Relaxed structures: Fm-3m ScAs(100) on I4122 CdAs2(100)

10 cells of ScAs(100) on 4 of CdAs2(100), with [011] along [010]; the film is strained by +3.4% and −2.8% in the plane and +0.1% along its normal. The learned potential PET-MAD placed the film on the substrate, for up to three pairs of terminations. DFT then relaxed up to 6 Å on each side of the interface, with the rest of the substrate held and the rest of the film rigid, and the same atoms of each slab alone.

The interface (146 As, 48 Cd and 50 Sc atoms), relaxed in r2SCAN+rVV10:
244
Lattice="0 7.9968 0 -18.8034 0 0 0 0 50.4" pbc="T T F"
Cd -18.722 0.507 6.761
Cd -14.021 0.507 6.761
Cd -9.32 0.507 6.761
Cd -4.62 0.507 6.761
As -16.813 2.208 6.85
As -12.112 2.208 6.85
As -7.411 2.208 6.85
As -2.71 2.208 6.85
As -18.212 3.607 8.288
As -13.511 3.607 8.288
As -8.81 3.607 8.288
As -4.109 3.607 8.288
As -15.952 0.548 8.461
As -11.251 0.548 8.461
As -6.551 0.548 8.461
As -1.85 0.548 8.461
As -14.64 2.097 9.858
As -9.939 2.097 9.858
As -5.238 2.097 9.858
As -0.537 2.097 9.858
Cd -16.503 4.062 10.276
Cd -11.802 4.062 10.276
Cd -7.101 4.062 10.276
Cd -2.4 4.062 10.276
Cd -17.715 0.09 10.54
Cd -13.014 0.09 10.54
Cd -8.313 0.09 10.54
Cd -3.612 0.09 10.54
As -14.696 5.995 10.901
As -9.995 5.995 10.901
As -5.295 5.995 10.901
As -0.594 5.995 10.901
As -18.216 4.482 12.399
As -13.515 4.482 12.399
As -8.814 4.482 12.399
As -4.113 4.482 12.399
As -15.865 7.513 12.399
As -11.165 7.513 12.399
As -6.464 7.513 12.399
As -1.763 7.513 12.399
As -17.041 5.998 13.914
As -12.34 5.998 13.914
As -7.639 5.998 13.914
As -2.938 5.998 13.914
Cd -14.102 0 14.398
Cd -9.402 0 14.398
Cd -4.701 0 14.398
Cd 0 0 14.398
Cd -15.278 3.998 14.398
Cd -10.577 3.998 14.398
Cd -5.876 3.998 14.398
Cd -1.175 3.998 14.398
As -17.041 1.999 14.882
As -12.34 1.999 14.882
As -7.639 1.999 14.882
As -2.938 1.999 14.882
As -15.865 0.484 16.397
As -11.165 0.484 16.397
As -6.464 0.484 16.397
As -1.763 0.484 16.397
As -18.216 3.514 16.397
As -13.515 3.514 16.397
As -8.814 3.514 16.397
As -4.113 3.514 16.397
As -14.69 1.999 17.912
As -9.989 1.999 17.912
As -5.288 1.999 17.912
As -0.588 1.999 17.912
Cd -17.628 0 18.396
Cd -12.927 0 18.396
Cd -8.226 0 18.396
Cd -3.526 0 18.396
Cd -16.453 3.998 18.396
Cd -11.752 3.998 18.396
Cd -7.051 3.998 18.396
Cd -2.35 3.998 18.396
As -14.69 5.998 18.88
As -9.989 5.998 18.88
As -5.288 5.998 18.88
As -0.588 5.998 18.88
As -18.216 4.482 20.395
As -13.515 4.482 20.395
As -8.814 4.482 20.395
As -4.113 4.482 20.395
As -15.865 7.513 20.395
As -11.165 7.513 20.395
As -6.464 7.513 20.395
As -1.763 7.513 20.395
As -17.041 5.998 21.911
As -12.34 5.998 21.911
As -7.639 5.998 21.911
As -2.938 5.998 21.911
Cd -14.102 0 22.395
Cd -9.402 0 22.395
Cd -4.701 0 22.395
Cd 0 0 22.395
Cd -15.278 3.998 22.395
Cd -10.577 3.998 22.395
Cd -5.876 3.998 22.395
Cd -1.175 3.998 22.395
As -17.041 1.999 22.878
As -12.34 1.999 22.878
As -7.639 1.999 22.878
As -2.938 1.999 22.878
As -15.865 0.484 24.394
As -11.165 0.484 24.394
As -6.464 0.484 24.394
As -1.763 0.484 24.394
As -18.216 3.514 24.394
As -13.515 3.514 24.394
As -8.814 3.514 24.394
As -4.113 3.514 24.394
As -14.685 1.995 25.911
As -9.991 2.002 25.908
As -5.27 1.99 25.908
As -0.574 1.989 25.911
Cd -6.941 4.098 26.189
Cd -2.252 4.102 26.23
Cd -16.381 4.094 26.264
Cd -11.707 4.082 26.266
Cd -8.167 0.091 26.516
Cd -3.423 0.075 26.535
Cd -17.55 0.068 26.568
Cd -12.884 0.057 26.555
As -10.023 6.081 26.814
As -5.322 6.119 26.812
As -0.596 6.063 27.01
As -14.77 6.085 27.069
As -8.724 4.506 28.201
As -4.101 4.498 28.225
As -18.154 4.402 28.371
As -13.462 4.441 28.365
As -6.381 7.627 28.435
As -11.08 7.563 28.467
As -15.913 7.603 28.641
As -1.731 7.607 28.55
As -7.776 6.147 29.752
As -3.114 6.067 29.821
As -12.336 6.044 29.87
As -17.138 5.985 30.012
Cd -1.289 4.153 30.073
Cd -10.411 4.259 30.133
Cd -5.885 4.355 30.085
Cd -15.225 4.101 30.276
As -13.303 3.823 32.533
As -5.728 7.82 32.544
As -5.694 3.747 32.609
As -17.011 3.763 32.609
As -9.493 3.776 32.563
As -1.934 3.754 32.608
Sc -18.794 5.91 32.625
Sc -11.47 5.885 32.619
Sc -7.629 5.862 32.557
Sc -3.784 5.877 32.58
As -9.549 7.845 32.575
As -1.922 7.836 32.579
As -13.307 7.89 32.65
As -16.989 7.896 32.666
Sc -7.624 1.743 32.752
Sc -3.832 1.748 32.757
Sc -15.137 1.819 32.831
Sc -11.41 1.788 32.776
Sc -0.069 1.796 32.787
Sc -15.166 5.905 32.758
As -7.62 5.808 35.332
As -3.846 5.804 35.337
As -0.083 5.809 35.345
Sc -9.499 7.798 35.344
Sc -5.734 7.789 35.34
As -15.133 1.835 35.44
As -11.378 1.839 35.399
As -7.618 1.823 35.38
As -3.852 1.816 35.387
As -0.096 1.821 35.417
Sc -17.012 3.822 35.383
Sc -13.261 3.836 35.374
Sc -9.508 3.839 35.364
Sc -5.736 3.833 35.367
Sc -1.96 3.824 35.378
As -15.138 5.825 35.397
As -11.386 5.815 35.354
Sc -17.02 7.822 35.399
Sc -13.252 7.823 35.386
Sc -1.97 7.797 35.358
Sc -15.136 1.82 38.102
Sc -11.376 1.82 38.102
Sc -7.615 1.82 38.102
Sc -3.855 1.82 38.102
Sc -0.094 1.82 38.102
As -17.017 3.819 38.102
As -13.256 3.819 38.102
As -9.495 3.819 38.102
As -5.735 3.819 38.102
As -1.974 3.819 38.102
Sc -15.136 5.818 38.102
Sc -11.376 5.818 38.102
Sc -7.615 5.818 38.102
Sc -3.855 5.818 38.102
Sc -0.094 5.818 38.102
As -17.017 7.817 38.102
As -13.256 7.817 38.102
As -9.495 7.817 38.102
As -5.735 7.817 38.102
As -1.974 7.817 38.102
As -15.137 1.821 40.815
As -11.377 1.821 40.815
As -7.616 1.821 40.815
As -3.855 1.821 40.815
As -0.095 1.821 40.815
Sc -17.017 3.82 40.838
Sc -13.256 3.82 40.838
Sc -9.495 3.82 40.838
Sc -5.734 3.82 40.838
Sc -1.974 3.82 40.838
As -15.137 5.819 40.815
As -11.377 5.819 40.815
As -7.616 5.819 40.815
As -3.855 5.819 40.815
As -0.095 5.819 40.815
Sc -17.017 7.819 40.838
Sc -13.256 7.819 40.838
Sc -9.495 7.819 40.838
Sc -5.734 7.819 40.838
Sc -1.974 7.819 40.838
Sc -15.139 1.825 43.45
Sc -11.378 1.825 43.45
Sc -7.617 1.825 43.45
Sc -3.857 1.825 43.45
Sc -0.096 1.825 43.45
Sc -15.139 5.823 43.45
Sc -11.378 5.823 43.45
Sc -7.617 5.823 43.45
Sc -3.857 5.823 43.45
Sc -0.096 5.823 43.45
As -17.015 3.821 43.634
As -13.254 3.821 43.634
As -9.494 3.821 43.634
As -5.733 3.821 43.634
As -1.972 3.821 43.634
As -17.015 7.819 43.634
As -13.254 7.819 43.634
As -9.494 7.819 43.634
As -5.733 7.819 43.634
As -1.972 7.819 43.634

The strained slab of Fm-3m ScAs(100) alone (50 As and 50 Sc atoms), relaxed in r2SCAN+rVV10:
100
Lattice="0 7.9968 0 -18.8034 0 0 0 0 25.6" pbc="T T F"
As -17.011 3.817 7.268
As -13.252 3.817 7.268
As -9.489 3.817 7.268
As -5.73 3.817 7.268
As -1.968 3.818 7.268
As -17.011 7.816 7.268
As -13.251 7.815 7.268
As -9.49 7.816 7.269
As -5.729 7.816 7.269
As -1.969 7.816 7.269
Sc -15.136 1.821 7.452
Sc -11.375 1.822 7.452
Sc -7.614 1.82 7.453
Sc -3.853 1.822 7.452
Sc -0.093 1.822 7.452
Sc -15.135 5.821 7.452
Sc -11.375 5.819 7.453
Sc -7.614 5.821 7.453
Sc -3.853 5.821 7.453
Sc -0.092 5.821 7.452
As -15.133 1.817 10.088
As -11.373 1.817 10.088
As -7.612 1.818 10.088
As -3.851 1.818 10.088
As -0.09 1.817 10.088
Sc -17.014 3.815 10.061
Sc -13.254 3.816 10.062
Sc -9.493 3.815 10.062
Sc -5.732 3.815 10.061
Sc -1.971 3.815 10.062
As -15.133 5.816 10.088
As -11.373 5.816 10.088
As -7.612 5.816 10.088
As -3.851 5.816 10.088
As -0.09 5.816 10.087
Sc -17.014 7.814 10.063
Sc -13.254 7.814 10.062
Sc -9.493 7.815 10.062
Sc -5.732 7.815 10.062
Sc -1.971 7.815 10.062
Sc -15.132 1.817 12.801
Sc -11.371 1.817 12.801
Sc -7.611 1.817 12.801
Sc -3.85 1.817 12.801
Sc -0.089 1.817 12.801
As -17.012 3.816 12.801
As -13.252 3.816 12.801
As -9.491 3.816 12.801
As -5.73 3.816 12.801
As -1.97 3.816 12.801
Sc -15.132 5.815 12.801
Sc -11.371 5.815 12.801
Sc -7.611 5.815 12.801
Sc -3.85 5.815 12.801
Sc -0.089 5.815 12.801
As -17.012 7.815 12.801
As -13.252 7.815 12.801
As -9.491 7.815 12.801
As -5.73 7.815 12.801
As -1.97 7.815 12.801
As -15.133 1.818 15.513
As -11.372 1.818 15.513
As -7.612 1.818 15.513
As -3.851 1.818 15.513
As -0.09 1.818 15.513
Sc -17.012 3.818 15.537
Sc -13.251 3.818 15.537
Sc -9.491 3.818 15.537
Sc -5.73 3.818 15.537
Sc -1.969 3.818 15.537
As -15.133 5.816 15.513
As -11.372 5.816 15.513
As -7.612 5.816 15.513
As -3.851 5.816 15.513
As -0.09 5.816 15.513
Sc -17.012 7.816 15.537
Sc -13.251 7.816 15.537
Sc -9.491 7.816 15.537
Sc -5.73 7.816 15.537
Sc -1.969 7.816 15.537
Sc -15.134 1.822 18.149
Sc -11.373 1.822 18.149
Sc -7.613 1.822 18.149
Sc -3.852 1.822 18.149
Sc -0.091 1.822 18.149
Sc -15.134 5.821 18.149
Sc -11.373 5.821 18.149
Sc -7.613 5.821 18.149
Sc -3.852 5.821 18.149
Sc -0.091 5.821 18.149
As -17.01 3.818 18.332
As -13.25 3.818 18.332
As -9.489 3.818 18.332
As -5.728 3.818 18.332
As -1.968 3.818 18.332
As -17.01 7.817 18.332
As -13.25 7.817 18.332
As -9.489 7.817 18.332
As -5.728 7.817 18.332
As -1.968 7.817 18.332
